Relaxed structures from a DFT study of CH3NCH adsorbed on Si-terminated CoSi2(111) precovered with 13.5 Si per nm²

They can include metastable forms and reference structures, such as a clean host or a free molecule. Learned potentials proposed many of the starting structures, and made any amorphous part.

A slab (C2Co36H4NSi87), relaxed in rev-vdW-DF2 with the first 54 atoms held:
130
Lattice="11.3475 0 0 -5.6737 9.8272 0 0 0 30" pbc="T T F"
Si 0 2.184 6
Si 3.783 2.184 6
Si 7.565 2.184 6
Si -1.891 5.46 6
Si 1.891 5.46 6
Si 5.674 5.46 6
Si -3.782 8.735 6
Si 0 8.735 6
Si 3.783 8.735 6
Co 1.891 1.092 6.772
Co 5.674 1.092 6.772
Co 9.456 1.092 6.772
Co 0 4.368 6.772
Co 3.783 4.368 6.772
Co 7.565 4.368 6.772
Co -1.891 7.643 6.772
Co 1.891 7.643 6.772
Co 5.674 7.643 6.772
Si 0 0 7.544
Si 3.783 0 7.544
Si 7.565 0 7.544
Si -1.891 3.276 7.544
Si 1.891 3.276 7.544
Si 5.674 3.276 7.544
Si -3.783 6.552 7.544
Si 0 6.552 7.544
Si 3.783 6.552 7.544
Si 1.891 1.092 9.088
Si 5.674 1.092 9.088
Si 9.456 1.092 9.088
Si 0 4.368 9.088
Si 3.783 4.368 9.088
Si 7.565 4.368 9.088
Si -1.891 7.643 9.088
Si 1.891 7.643 9.088
Si 5.674 7.643 9.088
Co 0 0 9.861
Co 3.783 0 9.861
Co 7.565 0 9.861
Co -1.891 3.276 9.861
Co 1.891 3.276 9.861
Co 5.674 3.276 9.861
Co -3.783 6.552 9.861
Co 0 6.552 9.861
Co 3.783 6.552 9.861
Si 0 2.184 10.633
Si 3.783 2.184 10.633
Si 7.565 2.184 10.633
Si -1.891 5.46 10.633
Si 1.891 5.46 10.633
Si 5.674 5.46 10.633
Si -3.782 8.735 10.633
Si 0 8.735 10.633
Si 3.783 8.735 10.633
Si 3.812 0.004 12.189
Si -1.876 3.254 12.18
Si 1.922 3.256 12.185
Si 5.699 3.253 12.19
Si -3.768 6.531 12.184
Si 0.026 6.547 12.178
Si 3.805 6.531 12.181
Si -5.648 9.815 12.176
Si 1.913 9.821 12.179
Co 0.022 2.165 12.934
Co -1.869 5.448 12.933
Co 1.915 5.441 12.933
Co -3.759 8.73 12.94
Co 3.806 8.722 12.924
Co 3.812 2.19 12.984
Co 7.576 2.167 12.971
Co 5.673 5.429 12.965
Co 0.018 8.741 12.959
Si 1.912 1.09 13.715
Si 9.474 1.08 13.708
Si 0.018 4.353 13.686
Si 7.579 4.362 13.702
Si -1.873 7.635 13.704
Si 1.906 7.633 13.68
Si 5.691 7.63 13.684
Si 5.682 1.09 13.778
Si 3.78 4.362 13.789
Si 0.031 2.162 15.232
Si 1.883 5.442 15.22
Si -1.863 5.452 15.224
Si -3.742 8.731 15.237
Si 3.807 8.731 15.207
Si 3.806 2.206 15.311
Si 7.568 2.177 15.285
Si 5.674 5.417 15.276
Si 0.011 8.751 15.268
Co 1.913 1.091 16.046
Co 9.476 1.072 16.044
Co 0 4.339 15.999
Co 7.601 4.38 16.02
Co -1.868 7.625 16.04
Co 5.708 7.642 15.994
Co 1.914 7.65 15.98
Co 5.694 1.102 16.172
Co 3.718 4.389 16.187
Si 9.465 3.255 16.74
Si 0.022 6.529 16.75
Si 3.828 6.59 16.726
Si 5.662 3.304 16.817
Si -3.767 6.55 16.767
Si -5.642 9.797 16.768
Si -1.892 9.8 16.797
Si 1.921 9.79 16.771
Si 1.879 3.253 16.974
Si 1.908 1.02 18.336
Si 0.031 4.233 18.291
Si 1.99 7.276 18.281
Si 5.695 7.532 18.299
Si 9.487 0.931 18.358
Si 7.76 4.346 18.354
Si -1.887 7.55 18.352
Si 5.776 0.772 18.461
Si 3.265 4.978 18.541
C 6.033 3.474 18.692
H 5.441 4.279 19.197
Si 2.046 9.406 19.341
N 5.966 2.257 19.388
Si -1.782 3.101 19.382
Si 0.031 6.37 19.361
Si 7.586 6.485 19.405
Si -1.91 9.689 19.417
Si 5.713 9.698 19.391
C 6.028 2.319 20.843
H 7.006 2.711 21.175
H 5.234 2.984 21.226
H 5.889 1.317 21.27

A slab (C2Co36H4NSi87), relaxed in rev-vdW-DF2 with the first 54 atoms held:
130
Lattice="11.3475 0 0 -5.6737 9.8272 0 0 0 30" pbc="T T F"
Si 0 2.184 6
Si 3.783 2.184 6
Si 7.565 2.184 6
Si -1.891 5.46 6
Si 1.891 5.46 6
Si 5.674 5.46 6
Si -3.782 8.735 6
Si 0 8.735 6
Si 3.783 8.735 6
Co 1.891 1.092 6.772
Co 5.674 1.092 6.772
Co 9.456 1.092 6.772
Co 0 4.368 6.772
Co 3.783 4.368 6.772
Co 7.565 4.368 6.772
Co -1.891 7.643 6.772
Co 1.891 7.643 6.772
Co 5.674 7.643 6.772
Si 0 0 7.544
Si 3.783 0 7.544
Si 7.565 0 7.544
Si -1.891 3.276 7.544
Si 1.891 3.276 7.544
Si 5.674 3.276 7.544
Si -3.783 6.552 7.544
Si 0 6.552 7.544
Si 3.783 6.552 7.544
Si 1.891 1.092 9.088
Si 5.674 1.092 9.088
Si 9.456 1.092 9.088
Si 0 4.368 9.088
Si 3.783 4.368 9.088
Si 7.565 4.368 9.088
Si -1.891 7.643 9.088
Si 1.891 7.643 9.088
Si 5.674 7.643 9.088
Co 0 0 9.861
Co 3.783 0 9.861
Co 7.565 0 9.861
Co -1.891 3.276 9.861
Co 1.891 3.276 9.861
Co 5.674 3.276 9.861
Co -3.783 6.552 9.861
Co 0 6.552 9.861
Co 3.783 6.552 9.861
Si 0 2.184 10.633
Si 3.783 2.184 10.633
Si 7.565 2.184 10.633
Si -1.891 5.46 10.633
Si 1.891 5.46 10.633
Si 5.674 5.46 10.633
Si -3.782 8.735 10.633
Si 0 8.735 10.633
Si 3.783 8.735 10.633
Si 0.027 0.004 12.176
Si 1.914 3.262 12.178
Si 5.669 3.259 12.173
Si 9.458 3.258 12.183
Si 3.77 6.536 12.171
Si 7.57 6.537 12.178
Si -0.008 6.554 12.178
Si -1.887 9.821 12.17
Si 1.896 9.818 12.168
Co 1.871 5.441 12.95
Co 5.658 5.442 12.936
Co 3.8 8.733 12.917
Co 0.03 2.192 12.964
Co 3.797 2.168 13.001
Co 7.546 2.159 12.963
Co -1.892 5.443 12.965
Co -3.765 8.721 12.975
Co 0.003 8.751 12.97
Si 1.893 1.079 13.745
Si 9.46 1.088 13.677
Si 3.764 4.375 13.733
Si 7.55 4.356 13.691
Si -1.868 7.622 13.724
Si 1.902 7.638 13.672
Si 5.668 7.621 13.69
Si 5.677 1.083 13.785
Si -0.011 4.373 13.754
Si 0 2.212 15.233
Si 7.524 2.153 15.245
Si 5.619 5.449 15.221
Si 1.868 5.497 15.226
Si -3.76 8.662 15.242
Si 3.776 8.698 15.182
Si 3.793 2.179 15.264
Si -1.908 5.443 15.26
Si 0.035 8.761 15.25
Co 9.466 1.112 16.005
Co 7.483 4.352 16.002
Co 1.891 7.68 15.99
Co 3.724 4.405 16.113
Co -1.82 7.627 16.093
Co 5.653 7.606 16.052
Co 1.904 1.059 16.178
Co -0.04 4.379 16.153
Co 5.707 1.091 16.356
Si 5.646 9.8 16.455
Si 1.862 3.283 16.613
Si -1.899 9.783 16.572
Si 5.562 3.347 16.734
Si 9.349 3.287 16.706
Si 7.578 6.522 16.682
Si 0.085 6.571 16.813
Si 3.78 6.559 16.835
Si 2.005 9.801 16.787
Si 7.387 3.731 18.228
Si 10.028 1.134 18.309
Si 2.297 7.737 18.302
Si 2.672 1.682 18.419
Si 0.79 4.649 18.441
Si 5.905 7.708 18.392
Si -1.423 7.806 18.443
Si 6.715 1.448 18.537
Si 3.239 4.144 18.505
Si 0.882 0.205 18.642
Si 4.648 0.414 18.752
Si -1.12 3.45 18.93
Si -3.413 6.643 19.035
Si 0.506 6.776 19.492
Si 2.682 9.798 19.494
C 7.941 4.804 19.726
N -2.114 4.275 20.116
H 7.203 4.726 20.548
C -1.647 4.639 21.446
H -0.622 4.27 21.6
H -1.637 5.738 21.574
H -2.298 4.201 22.223

A slab (C2Co36H4NSi87), relaxed in rev-vdW-DF2 with the first 54 atoms held:
130
Lattice="11.3475 0 0 -5.6737 9.8272 0 0 0 30" pbc="T T F"
Si 0 2.184 6
Si 3.783 2.184 6
Si 7.565 2.184 6
Si -1.891 5.46 6
Si 1.891 5.46 6
Si 5.674 5.46 6
Si -3.782 8.735 6
Si 0 8.735 6
Si 3.783 8.735 6
Co 1.891 1.092 6.772
Co 5.674 1.092 6.772
Co 9.456 1.092 6.772
Co 0 4.368 6.772
Co 3.783 4.368 6.772
Co 7.565 4.368 6.772
Co -1.891 7.643 6.772
Co 1.891 7.643 6.772
Co 5.674 7.643 6.772
Si 0 0 7.544
Si 3.783 0 7.544
Si 7.565 0 7.544
Si -1.891 3.276 7.544
Si 1.891 3.276 7.544
Si 5.674 3.276 7.544
Si -3.783 6.552 7.544
Si 0 6.552 7.544
Si 3.783 6.552 7.544
Si 1.891 1.092 9.088
Si 5.674 1.092 9.088
Si 9.456 1.092 9.088
Si 0 4.368 9.088
Si 3.783 4.368 9.088
Si 7.565 4.368 9.088
Si -1.891 7.643 9.088
Si 1.891 7.643 9.088
Si 5.674 7.643 9.088
Co 0 0 9.861
Co 3.783 0 9.861
Co 7.565 0 9.861
Co -1.891 3.276 9.861
Co 1.891 3.276 9.861
Co 5.674 3.276 9.861
Co -3.783 6.552 9.861
Co 0 6.552 9.861
Co 3.783 6.552 9.861
Si 0 2.184 10.633
Si 3.783 2.184 10.633
Si 7.565 2.184 10.633
Si -1.891 5.46 10.633
Si 1.891 5.46 10.633
Si 5.674 5.46 10.633
Si -3.782 8.735 10.633
Si 0 8.735 10.633
Si 3.783 8.735 10.633
Si 3.824 0.009 12.189
Si -1.877 3.262 12.18
Si 1.918 3.262 12.18
Si 5.7 3.261 12.184
Si -3.765 6.533 12.185
Si 0.018 6.541 12.186
Si 3.796 6.531 12.181
Si -5.65 9.819 12.173
Si 1.911 9.82 12.179
Co 0.019 2.171 12.93
Co 1.905 5.44 12.945
Co -3.745 8.74 12.929
Co 3.8 8.722 12.927
Co 3.814 2.197 12.973
Co 7.574 2.175 12.956
Co -1.88 5.443 12.96
Co 5.675 5.435 12.957
Co 0.026 8.732 12.97
Si 1.914 1.101 13.7
Si 9.469 1.088 13.696
Si 0.008 4.353 13.713
Si 7.565 4.359 13.736
Si -1.871 7.631 13.714
Si 1.91 7.624 13.713
Si 5.702 7.636 13.655
Si 5.681 1.089 13.762
Si 3.782 4.369 13.772
Si 0.014 2.178 15.223
Si 1.866 5.423 15.232
Si 3.81 8.742 15.201
Si -3.72 8.758 15.212
Si 3.817 2.225 15.292
Si 7.566 2.177 15.258
Si -1.902 5.442 15.263
Si 5.674 5.432 15.259
Si 0.038 8.714 15.27
Co 5.759 7.676 15.948
Co 1.917 1.124 16.02
Co 9.468 1.085 16.03
Co -0.017 4.333 16.049
Co 1.946 7.597 16.05
Co 5.701 1.093 16.136
Co 7.523 4.339 16.09
Co -1.867 7.63 16.057
Co 3.737 4.402 16.18
Si 0.037 0.007 16.738
Si 3.904 6.655 16.683
Si 1.939 9.763 16.749
Si 9.418 3.261 16.765
Si 0.017 6.528 16.788
Si -3.77 6.551 16.762
Si -1.912 9.811 16.769
Si 5.612 3.279 16.931
Si 1.846 3.269 16.995
Si 5.728 0.699 18.328
Si 9.416 1.038 18.336
Si 1.881 1.109 18.311
Si -0.098 4.284 18.331
Si 3.312 4.956 18.341
Si 5.648 7.684 18.255
Si 7.52 4.465 18.41
Si 2.007 7.231 18.373
Si -1.893 7.65 18.38
C 5.706 3.678 18.854
Si 1.999 9.505 19.337
Si 11.324 0.015 19.373
Si 9.358 3.197 19.387
N 4.64 4.46 19.384
Si -0.04 6.433 19.394
Si -3.838 6.651 19.401
Si 3.737 0.028 19.458
H 5.954 2.836 19.539
C 4.647 4.693 20.826
H 5.555 5.247 21.123
H 3.766 5.284 21.114
H 4.627 3.735 21.375

A slab (C2Co36H4NSi87), relaxed in rev-vdW-DF2 with the first 54 atoms held:
130
Lattice="11.3475 0 0 -5.6737 9.8272 0 0 0 30" pbc="T T F"
Si 0 2.184 6
Si 3.783 2.184 6
Si 7.565 2.184 6
Si -1.891 5.46 6
Si 1.891 5.46 6
Si 5.674 5.46 6
Si -3.782 8.735 6
Si 0 8.735 6
Si 3.783 8.735 6
Co 1.891 1.092 6.772
Co 5.674 1.092 6.772
Co 9.456 1.092 6.772
Co 0 4.368 6.772
Co 3.783 4.368 6.772
Co 7.565 4.368 6.772
Co -1.891 7.643 6.772
Co 1.891 7.643 6.772
Co 5.674 7.643 6.772
Si 0 0 7.544
Si 3.783 0 7.544
Si 7.565 0 7.544
Si -1.891 3.276 7.544
Si 1.891 3.276 7.544
Si 5.674 3.276 7.544
Si -3.783 6.552 7.544
Si 0 6.552 7.544
Si 3.783 6.552 7.544
Si 1.891 1.092 9.088
Si 5.674 1.092 9.088
Si 9.456 1.092 9.088
Si 0 4.368 9.088
Si 3.783 4.368 9.088
Si 7.565 4.368 9.088
Si -1.891 7.643 9.088
Si 1.891 7.643 9.088
Si 5.674 7.643 9.088
Co 0 0 9.861
Co 3.783 0 9.861
Co 7.565 0 9.861
Co -1.891 3.276 9.861
Co 1.891 3.276 9.861
Co 5.674 3.276 9.861
Co -3.783 6.552 9.861
Co 0 6.552 9.861
Co 3.783 6.552 9.861
Si 0 2.184 10.633
Si 3.783 2.184 10.633
Si 7.565 2.184 10.633
Si -1.891 5.46 10.633
Si 1.891 5.46 10.633
Si 5.674 5.46 10.633
Si -3.782 8.735 10.633
Si 0 8.735 10.633
Si 3.783 8.735 10.633
Si -1.871 3.269 12.182
Si 1.911 3.267 12.183
Si 5.694 3.267 12.18
Si -3.76 6.546 12.188
Si 0.017 6.542 12.186
Si 3.8 6.543 12.178
Si -5.655 9.818 12.179
Si -1.877 9.818 12.186
Si 1.907 9.817 12.176
Co 0.022 2.179 12.94
Co 3.798 2.187 12.947
Co 7.58 2.176 12.935
Co 1.915 5.447 12.947
Co 5.685 5.451 12.938
Co 3.797 8.723 12.935
Co -1.878 5.45 12.968
Co -3.775 8.728 12.967
Co 0.017 8.729 12.963
Si 1.909 1.086 13.722
Si 5.687 1.09 13.706
Si 9.462 1.081 13.697
Si 0.013 4.368 13.725
Si 3.805 4.37 13.729
Si 7.564 4.363 13.718
Si -1.882 7.639 13.732
Si 1.906 7.638 13.709
Si 5.679 7.627 13.721
Si -0.016 2.166 15.219
Si 3.825 2.172 15.228
Si 7.57 2.183 15.226
Si 1.914 5.49 15.226
Si 5.67 5.453 15.232
Si 3.792 8.734 15.226
Si -1.879 5.449 15.273
Si -3.778 8.739 15.273
Si 0.002 8.727 15.263
Co 5.69 1.106 16.044
Co 9.462 1.093 16.036
Co 1.922 7.64 16.045
Co 1.899 1.119 16.084
Co 0.034 4.35 16.086
Co 3.797 4.366 16.11
Co 7.551 4.355 16.053
Co -1.888 7.64 16.083
Co 5.659 7.63 16.056
Si 1.914 3.282 16.537
Si 0.011 0.006 16.773
Si 3.793 0.003 16.774
Si -1.877 3.278 16.775
Si -3.774 6.555 16.791
Si 0.014 6.553 16.773
Si 1.887 9.82 16.766
Si 5.714 3.232 17.015
Si 3.775 6.605 17.033
Si 5.661 1.049 18.334
Si 9.396 1.053 18.346
Si 3.905 4.447 18.296
Si 7.56 4.363 18.328
Si 1.856 7.646 18.336
Si 5.673 7.649 18.331
Si 1.787 1.24 18.41
Si 0.069 4.192 18.413
Si -1.927 7.619 18.426
C 1.556 3.081 19.261
Si 3.719 0.086 19.372
Si 9.395 3.213 19.383
Si 0.039 6.446 19.359
Si 7.468 6.495 19.441
Si 1.864 9.805 19.421
Si 5.599 9.811 19.385
N 2.787 3.829 19.487
H 1.13 2.82 20.25
C 3.086 4.094 20.901
H 4.016 4.676 20.98
H 2.27 4.674 21.367
H 3.217 3.148 21.454

A slab (Co36Si87), relaxed in rev-vdW-DF2 with the first 54 atoms held:
123
Lattice="11.3475 0 0 -5.6737 9.8272 0 0 0 30" pbc="T T F"
Si 0 2.184 6
Si 3.783 2.184 6
Si 7.565 2.184 6
Si -1.891 5.46 6
Si 1.891 5.46 6
Si 5.674 5.46 6
Si -3.782 8.735 6
Si 0 8.735 6
Si 3.783 8.735 6
Co 1.891 1.092 6.772
Co 5.674 1.092 6.772
Co 9.456 1.092 6.772
Co 0 4.368 6.772
Co 3.783 4.368 6.772
Co 7.565 4.368 6.772
Co -1.891 7.643 6.772
Co 1.891 7.643 6.772
Co 5.674 7.643 6.772
Si 0 0 7.544
Si 3.783 0 7.544
Si 7.565 0 7.544
Si -1.891 3.276 7.544
Si 1.891 3.276 7.544
Si 5.674 3.276 7.544
Si -3.783 6.552 7.544
Si 0 6.552 7.544
Si 3.783 6.552 7.544
Si 1.891 1.092 9.088
Si 5.674 1.092 9.088
Si 9.456 1.092 9.088
Si 0 4.368 9.088
Si 3.783 4.368 9.088
Si 7.565 4.368 9.088
Si -1.891 7.643 9.088
Si 1.891 7.643 9.088
Si 5.674 7.643 9.088
Co 0 0 9.861
Co 3.783 0 9.861
Co 7.565 0 9.861
Co -1.891 3.276 9.861
Co 1.891 3.276 9.861
Co 5.674 3.276 9.861
Co -3.783 6.552 9.861
Co 0 6.552 9.861
Co 3.783 6.552 9.861
Si 0 2.184 10.633
Si 3.783 2.184 10.633
Si 7.565 2.184 10.633
Si -1.891 5.46 10.633
Si 1.891 5.46 10.633
Si 5.674 5.46 10.633
Si -3.782 8.735 10.633
Si 0 8.735 10.633
Si 3.783 8.735 10.633
Si -1.871 3.269 12.181
Si 1.91 3.269 12.179
Si 5.69 3.265 12.181
Si -3.774 6.537 12.188
Si 0.026 6.536 12.188
Si 3.797 6.538 12.179
Si -5.657 9.817 12.177
Si -1.875 9.826 12.188
Si 1.907 9.812 12.181
Co 0.019 2.179 12.931
Co 7.579 2.175 12.931
Co 3.795 8.72 12.931
Co 3.796 2.199 12.957
Co -1.877 5.45 12.959
Co 1.925 5.439 12.96
Co 5.666 5.438 12.956
Co -3.773 8.729 12.954
Co 0.015 8.727 12.959
Si 1.91 1.095 13.71
Si 5.675 1.095 13.712
Si 9.469 1.083 13.703
Si 0.022 4.365 13.719
Si 7.562 4.364 13.712
Si -1.884 7.638 13.724
Si 1.904 7.625 13.719
Si 5.68 7.624 13.71
Si 3.791 4.362 13.807
Si 0.019 2.183 15.224
Si 7.571 2.18 15.219
Si 3.792 8.716 15.224
Si 3.792 2.211 15.268
Si -1.879 5.45 15.257
Si 1.93 5.436 15.266
Si 5.654 5.436 15.267
Si -3.77 8.726 15.255
Si 0.014 8.727 15.257
Co 1.891 1.103 16.026
Co 5.69 1.107 16.031
Co 9.463 1.086 16.031
Co 0.023 4.346 16.04
Co 7.559 4.344 16.031
Co 1.921 7.632 16.041
Co 5.663 7.634 16.025
Co -1.881 7.636 16.07
Co 3.789 4.362 16.244
Si -5.66 9.818 16.748
Si 3.786 0.002 16.771
Si -1.885 3.276 16.757
Si 0.013 6.543 16.784
Si 7.565 6.546 16.771
Si 1.893 9.82 16.757
Si 5.697 3.261 17.041
Si 1.881 3.253 17.052
Si 3.797 6.57 17.054
Si 1.88 1.077 18.311
Si 5.702 1.073 18.313
Si 9.467 1.086 18.332
Si -0.014 4.351 18.318
Si 7.593 4.353 18.313
Si 1.899 7.664 18.318
Si 5.681 7.662 18.31
Si -1.876 7.634 18.398
Si 3.79 4.364 18.524
Si 7.599 0.012 19.393
Si 11.332 0.009 19.385
Si 3.791 0.082 19.393
Si 9.462 3.242 19.392
Si 0.083 6.504 19.403
Si 7.497 6.505 19.394
